Relaxed structures from a DFT study of Rh(acac)(CO)2 adsorbed on Rh(111) precovered with 5.1 H per nm²

They can include metastable forms and reference structures, such as a clean host or a free molecule. Learned potentials proposed many of the starting structures, and made any amorphous part.

A slab (C7H15O4Rh101), relaxed in rev-vdW-DF2 with the first 50 atoms held:
127
Lattice="13.4753 0 0 -6.7377 11.67 0 0 0 25" pbc="T T F"
Rh 0 1.556 6
Rh 2.695 1.556 6
Rh 5.39 1.556 6
Rh 8.085 1.556 6
Rh 10.78 1.556 6
Rh -1.347 3.89 6
Rh 1.348 3.89 6
Rh 4.043 3.89 6
Rh 6.738 3.89 6
Rh 9.433 3.89 6
Rh -2.695 6.224 6
Rh 0 6.224 6
Rh 2.695 6.224 6
Rh 5.39 6.224 6
Rh 8.085 6.224 6
Rh -4.043 8.558 6
Rh -1.347 8.558 6
Rh 1.348 8.558 6
Rh 4.043 8.558 6
Rh 6.738 8.558 6
Rh -5.39 10.892 6
Rh -2.695 10.892 6
Rh 0 10.892 6
Rh 2.695 10.892 6
Rh 5.39 10.892 6
Rh 1.348 0.778 8.2
Rh 4.043 0.778 8.2
Rh 6.738 0.778 8.2
Rh 9.433 0.778 8.2
Rh 12.128 0.778 8.2
Rh 0 3.112 8.2
Rh 2.695 3.112 8.2
Rh 5.39 3.112 8.2
Rh 8.085 3.112 8.2
Rh 10.78 3.112 8.2
Rh -1.347 5.446 8.2
Rh 1.348 5.446 8.2
Rh 4.043 5.446 8.2
Rh 6.738 5.446 8.2
Rh 9.433 5.446 8.2
Rh -2.695 7.78 8.2
Rh 0 7.78 8.2
Rh 2.695 7.78 8.2
Rh 5.39 7.78 8.2
Rh 8.085 7.78 8.2
Rh -4.043 10.114 8.2
Rh -1.347 10.114 8.2
Rh 1.348 10.114 8.2
Rh 4.043 10.114 8.2
Rh 6.738 10.114 8.2
Rh 10.785 -0.001 10.349
Rh 6.739 2.33 10.343
Rh 2.703 9.332 10.339
Rh -1.343 2.335 10.358
Rh 1.345 2.324 10.366
Rh 4.042 2.325 10.358
Rh 9.436 2.331 10.361
Rh -2.692 4.67 10.365
Rh 0 4.664 10.365
Rh 2.696 4.669 10.359
Rh 5.391 4.671 10.359
Rh 8.088 4.671 10.359
Rh -4.044 7.006 10.364
Rh -1.344 7.004 10.366
Rh 1.349 7.005 10.363
Rh 4.047 7.023 10.387
Rh 6.737 7.01 10.369
Rh -5.394 9.342 10.369
Rh -2.695 9.341 10.362
Rh 0.008 9.347 10.39
Rh 5.392 9.339 10.376
Rh -4.044 11.666 10.378
Rh -1.334 11.659 10.386
Rh 1.349 11.665 10.369
Rh 6.713 11.652 10.417
Rh 2.681 10.909 12.444
Rh 5.417 1.579 12.533
Rh 8.085 1.56 12.509
Rh 10.779 1.552 12.535
Rh 4.047 3.882 12.529
Rh 6.739 3.856 12.539
Rh -2.704 6.243 12.55
Rh 2.714 6.206 12.543
Rh 5.375 6.19 12.547
Rh 1.348 8.544 12.521
Rh -1.337 8.562 12.521
Rh 6.735 8.57 12.547
Rh -0.008 1.585 12.551
Rh 2.708 1.601 12.584
Rh -1.334 3.877 12.58
Rh 1.364 3.872 12.552
Rh 9.409 3.892 12.55
Rh 0.002 6.248 12.578
Rh 8.111 6.201 12.573
Rh -4.014 8.547 12.573
Rh -5.409 10.883 12.594
Rh -2.648 10.875 12.579
Rh 4.058 8.494 12.678
Rh 0.053 10.898 12.717
Rh 5.376 10.914 12.77
H 1.343 0.809 13.539
H 4.087 0.795 13.537
H 10.773 3.098 13.544
H 1.359 5.449 13.544
H 6.762 5.393 13.54
H -1.346 5.467 13.545
H 8.125 7.756 13.544
H -4.001 10.088 13.556
C 4.305 8.293 14.595
Rh 3.494 10.145 14.717
C 5.313 11.074 14.717
C 0.311 11.115 14.947
H -0.708 11.446 15.171
H -1.571 9.239 15.347
O 1.688 9.164 15.271
C 0.542 9.718 15.256
C 8.053 0.431 15.351
H 6.613 2.053 15.383
O 9.293 0.207 15.477
O 4.661 7.598 15.479
H -0.456 7.827 15.483
H 8.321 2.538 15.686
C -0.61 8.882 15.743
O 5.912 11.466 15.652
C 7.563 1.763 15.852
H -0.64 8.963 16.844
H 7.4 1.673 16.941

A slab (C7H15O4Rh101), relaxed in rev-vdW-DF2 with the first 50 atoms held:
127
Lattice="13.4753 0 0 -6.7377 11.67 0 0 0 25" pbc="T T F"
Rh 0 1.556 6
Rh 2.695 1.556 6
Rh 5.39 1.556 6
Rh 8.085 1.556 6
Rh 10.78 1.556 6
Rh -1.347 3.89 6
Rh 1.348 3.89 6
Rh 4.043 3.89 6
Rh 6.738 3.89 6
Rh 9.433 3.89 6
Rh -2.695 6.224 6
Rh 0 6.224 6
Rh 2.695 6.224 6
Rh 5.39 6.224 6
Rh 8.085 6.224 6
Rh -4.043 8.558 6
Rh -1.347 8.558 6
Rh 1.348 8.558 6
Rh 4.043 8.558 6
Rh 6.738 8.558 6
Rh -5.39 10.892 6
Rh -2.695 10.892 6
Rh 0 10.892 6
Rh 2.695 10.892 6
Rh 5.39 10.892 6
Rh 1.348 0.778 8.2
Rh 4.043 0.778 8.2
Rh 6.738 0.778 8.2
Rh 9.433 0.778 8.2
Rh 12.128 0.778 8.2
Rh 0 3.112 8.2
Rh 2.695 3.112 8.2
Rh 5.39 3.112 8.2
Rh 8.085 3.112 8.2
Rh 10.78 3.112 8.2
Rh -1.347 5.446 8.2
Rh 1.348 5.446 8.2
Rh 4.043 5.446 8.2
Rh 6.738 5.446 8.2
Rh 9.433 5.446 8.2
Rh -2.695 7.78 8.2
Rh 0 7.78 8.2
Rh 2.695 7.78 8.2
Rh 5.39 7.78 8.2
Rh 8.085 7.78 8.2
Rh -4.043 10.114 8.2
Rh -1.347 10.114 8.2
Rh 1.348 10.114 8.2
Rh 4.043 10.114 8.2
Rh 6.738 10.114 8.2
Rh 10.786 0 10.35
Rh 6.739 2.33 10.344
Rh 2.703 9.333 10.337
Rh 2.693 0 10.375
Rh -1.341 2.335 10.367
Rh 1.346 2.323 10.372
Rh 4.042 2.327 10.366
Rh 9.438 2.332 10.362
Rh -2.69 4.669 10.368
Rh 0.001 4.661 10.368
Rh 2.696 4.666 10.36
Rh 5.389 4.671 10.358
Rh 8.087 4.67 10.359
Rh -4.044 7.005 10.364
Rh -1.346 7.004 10.364
Rh 1.348 7.005 10.355
Rh 4.048 7.023 10.388
Rh 6.736 7.009 10.368
Rh -2.696 9.34 10.361
Rh 0.007 9.349 10.388
Rh 5.391 9.34 10.376
Rh 8.081 9.34 10.369
Rh -1.333 11.659 10.386
Rh 1.349 11.665 10.368
Rh 6.711 11.653 10.405
Rh 2.678 10.902 12.444
Rh 10.765 1.547 12.541
Rh 5.426 1.571 12.538
Rh 8.085 1.556 12.51
Rh 6.738 3.855 12.537
Rh 9.406 3.891 12.547
Rh -2.7 6.249 12.55
Rh 0.026 6.25 12.547
Rh 2.684 6.21 12.521
Rh 5.374 6.198 12.547
Rh 1.346 8.531 12.519
Rh -1.342 8.561 12.523
Rh 6.736 8.57 12.546
Rh 0.012 1.53 12.555
Rh 2.695 1.553 12.588
Rh -1.351 3.894 12.616
Rh 1.363 3.914 12.578
Rh 4.066 3.903 12.55
Rh 8.112 6.202 12.572
Rh -4.018 8.548 12.576
Rh -5.408 10.911 12.563
Rh -2.658 10.876 12.576
Rh 4.055 8.493 12.68
Rh 0.052 10.892 12.713
Rh 5.385 10.918 12.763
H 4.078 0.769 13.541
H 0.015 3.117 13.55
H 6.758 5.393 13.536
H -1.334 5.479 13.546
H 8.122 7.755 13.546
H -4.009 10.1 13.549
H 2.715 3.138 13.554
H 10.747 3.106 13.551
C 4.326 8.306 14.595
Rh 3.506 10.154 14.718
C 5.322 11.093 14.705
C 0.314 11.093 14.946
H -0.71 11.413 15.169
C 8.045 0.421 15.348
H -1.545 9.184 15.32
O 1.712 9.161 15.287
C 0.56 9.701 15.262
H 6.582 2.023 15.384
O 9.288 0.21 15.473
O 4.693 7.614 15.476
H -0.408 7.795 15.507
O 5.919 11.499 15.637
H 8.287 2.534 15.663
C -0.585 8.853 15.742
C 7.542 1.749 15.844
H -0.641 8.954 16.841
H 7.393 1.666 16.936

A slab (C7H15O4Rh101), relaxed in rev-vdW-DF2 with the first 50 atoms held:
127
Lattice="13.4753 0 0 -6.7377 11.67 0 0 0 25" pbc="T T F"
Rh 0 1.556 6
Rh 2.695 1.556 6
Rh 5.39 1.556 6
Rh 8.085 1.556 6
Rh 10.78 1.556 6
Rh -1.347 3.89 6
Rh 1.348 3.89 6
Rh 4.043 3.89 6
Rh 6.738 3.89 6
Rh 9.433 3.89 6
Rh -2.695 6.224 6
Rh 0 6.224 6
Rh 2.695 6.224 6
Rh 5.39 6.224 6
Rh 8.085 6.224 6
Rh -4.043 8.558 6
Rh -1.347 8.558 6
Rh 1.348 8.558 6
Rh 4.043 8.558 6
Rh 6.738 8.558 6
Rh -5.39 10.892 6
Rh -2.695 10.892 6
Rh 0 10.892 6
Rh 2.695 10.892 6
Rh 5.39 10.892 6
Rh 1.348 0.778 8.2
Rh 4.043 0.778 8.2
Rh 6.738 0.778 8.2
Rh 9.433 0.778 8.2
Rh 12.128 0.778 8.2
Rh 0 3.112 8.2
Rh 2.695 3.112 8.2
Rh 5.39 3.112 8.2
Rh 8.085 3.112 8.2
Rh 10.78 3.112 8.2
Rh -1.347 5.446 8.2
Rh 1.348 5.446 8.2
Rh 4.043 5.446 8.2
Rh 6.738 5.446 8.2
Rh 9.433 5.446 8.2
Rh -2.695 7.78 8.2
Rh 0 7.78 8.2
Rh 2.695 7.78 8.2
Rh 5.39 7.78 8.2
Rh 8.085 7.78 8.2
Rh -4.043 10.114 8.2
Rh -1.347 10.114 8.2
Rh 1.348 10.114 8.2
Rh 4.043 10.114 8.2
Rh 6.738 10.114 8.2
Rh 6.738 2.329 10.343
Rh 2.701 9.331 10.339
Rh 4.049 11.669 10.347
Rh 2.694 -0.001 10.373
Rh -1.342 2.336 10.359
Rh 1.348 2.328 10.367
Rh 4.041 2.33 10.366
Rh 9.437 2.33 10.36
Rh -2.69 4.67 10.365
Rh 0.004 4.665 10.367
Rh 2.698 4.669 10.371
Rh 5.384 4.671 10.361
Rh 8.087 4.669 10.351
Rh -4.041 7.006 10.361
Rh -1.343 7.005 10.365
Rh 1.351 7.002 10.365
Rh 4.044 7.024 10.395
Rh 6.735 7.01 10.36
Rh -5.394 9.34 10.368
Rh -2.694 9.34 10.362
Rh 0.008 9.348 10.391
Rh 5.39 9.34 10.376
Rh -1.333 11.659 10.385
Rh 1.349 11.664 10.367
Rh 6.712 11.652 10.408
Rh 2.681 10.908 12.442
Rh 0.007 1.559 12.532
Rh 5.431 1.572 12.538
Rh 8.086 1.558 12.51
Rh 10.777 1.553 12.536
Rh 6.754 3.878 12.514
Rh 9.398 3.899 12.548
Rh -2.709 6.245 12.549
Rh 5.428 6.204 12.542
Rh 8.092 6.189 12.539
Rh 1.347 8.546 12.52
Rh -1.341 8.562 12.522
Rh 6.737 8.556 12.544
Rh 2.682 1.55 12.58
Rh -1.342 3.871 12.583
Rh 1.323 3.864 12.581
Rh 4.088 3.871 12.583
Rh -0.004 6.247 12.572
Rh 2.693 6.24 12.579
Rh -4.017 8.544 12.578
Rh -5.409 10.907 12.562
Rh -2.66 10.877 12.575
Rh 4.063 8.516 12.694
Rh 0.053 10.898 12.717
Rh 5.392 10.924 12.763
H 4.076 0.772 13.532
H 10.759 3.101 13.542
H 4.076 5.424 13.536
H -1.354 5.464 13.541
H 8.113 7.741 13.535
H -4.013 10.1 13.549
H 2.693 3.093 13.555
H 1.325 5.463 13.55
C 4.335 8.351 14.615
Rh 3.514 10.195 14.72
C 5.338 11.124 14.704
C 0.327 11.155 14.942
H -0.694 11.482 15.165
C 8.065 0.48 15.335
O 1.715 9.217 15.297
H -1.545 9.271 15.341
C 0.566 9.763 15.267
H 6.611 2.091 15.376
O 9.307 0.263 15.461
O 4.709 7.672 15.503
H -0.421 7.867 15.5
O 5.937 11.533 15.632
H 8.319 2.593 15.651
C 7.57 1.812 15.833
C -0.585 8.923 15.75
H 7.424 1.728 16.925
H -0.626 9.011 16.85

A slab (C7H15O4Rh101), relaxed in rev-vdW-DF2 with the first 50 atoms held:
127
Lattice="13.4753 0 0 -6.7377 11.67 0 0 0 25" pbc="T T F"
Rh 0 1.556 6
Rh 2.695 1.556 6
Rh 5.39 1.556 6
Rh 8.085 1.556 6
Rh 10.78 1.556 6
Rh -1.347 3.89 6
Rh 1.348 3.89 6
Rh 4.043 3.89 6
Rh 6.738 3.89 6
Rh 9.433 3.89 6
Rh -2.695 6.224 6
Rh 0 6.224 6
Rh 2.695 6.224 6
Rh 5.39 6.224 6
Rh 8.085 6.224 6
Rh -4.043 8.558 6
Rh -1.347 8.558 6
Rh 1.348 8.558 6
Rh 4.043 8.558 6
Rh 6.738 8.558 6
Rh -5.39 10.892 6
Rh -2.695 10.892 6
Rh 0 10.892 6
Rh 2.695 10.892 6
Rh 5.39 10.892 6
Rh 1.348 0.778 8.2
Rh 4.043 0.778 8.2
Rh 6.738 0.778 8.2
Rh 9.433 0.778 8.2
Rh 12.128 0.778 8.2
Rh 0 3.112 8.2
Rh 2.695 3.112 8.2
Rh 5.39 3.112 8.2
Rh 8.085 3.112 8.2
Rh 10.78 3.112 8.2
Rh -1.347 5.446 8.2
Rh 1.348 5.446 8.2
Rh 4.043 5.446 8.2
Rh 6.738 5.446 8.2
Rh 9.433 5.446 8.2
Rh -2.695 7.78 8.2
Rh 0 7.78 8.2
Rh 2.695 7.78 8.2
Rh 5.39 7.78 8.2
Rh 8.085 7.78 8.2
Rh -4.043 10.114 8.2
Rh -1.347 10.114 8.2
Rh 1.348 10.114 8.2
Rh 4.043 10.114 8.2
Rh 6.738 10.114 8.2
Rh 2.701 9.333 10.338
Rh 4.046 11.669 10.349
Rh 2.693 0.001 10.373
Rh -1.341 2.333 10.358
Rh 1.347 2.327 10.376
Rh 4.043 2.328 10.366
Rh 6.739 2.331 10.355
Rh 9.432 2.333 10.363
Rh -2.693 4.668 10.359
Rh 0.007 4.662 10.366
Rh 2.697 4.667 10.37
Rh 5.391 4.669 10.36
Rh 8.086 4.668 10.37
Rh -4.043 7.002 10.362
Rh -1.344 7.005 10.352
Rh 1.352 7.005 10.362
Rh 4.045 7.021 10.386
Rh 6.736 7.005 10.362
Rh -2.693 9.342 10.361
Rh 0.008 9.349 10.389
Rh 5.388 9.341 10.373
Rh 8.081 9.34 10.361
Rh -1.334 11.661 10.39
Rh 1.347 11.665 10.368
Rh 6.71 11.653 10.406
Rh 2.681 10.905 12.446
Rh 8.098 1.534 12.528
Rh 5.415 1.56 12.547
Rh 10.787 1.57 12.52
Rh -1.371 3.892 12.55
Rh -2.661 6.24 12.537
Rh -0.024 6.247 12.545
Rh 2.709 6.227 12.545
Rh 5.383 6.207 12.537
Rh -4.044 8.542 12.549
Rh -1.348 8.549 12.515
Rh 1.347 8.542 12.523
Rh 6.76 8.565 12.524
Rh -0.004 1.532 12.553
Rh 2.692 1.547 12.583
Rh 1.346 3.895 12.618
Rh 4.071 3.891 12.552
Rh 6.708 3.865 12.576
Rh 9.471 3.877 12.575
Rh 8.09 6.269 12.582
Rh -5.413 10.895 12.559
Rh -2.666 10.867 12.579
Rh 4.062 8.504 12.681
Rh 0.046 10.889 12.716
Rh 5.38 10.919 12.781
H 4.068 0.754 13.546
H 8.098 3.09 13.516
H 6.733 5.439 13.541
H 9.47 5.467 13.531
H -4.024 10.084 13.547
H -0.018 3.109 13.55
H 2.706 3.115 13.56
H 1.332 5.478 13.55
C 4.321 8.301 14.594
Rh 3.491 10.145 14.721
C 5.304 11.098 14.721
C 0.29 11.056 14.952
C 0.542 9.658 15.244
H -0.737 11.363 15.177
H -1.564 9.14 15.32
O 1.697 9.126 15.262
C 8.011 0.372 15.408
H -0.424 7.747 15.449
O 9.256 0.175 15.513
H 6.567 1.986 15.489
O 4.686 7.612 15.479
C -0.597 8.797 15.717
O 5.889 11.507 15.659
C 7.481 1.651 15.998
H 8.245 2.435 15.965
H -0.635 8.867 16.819
H 7.23 1.454 17.056
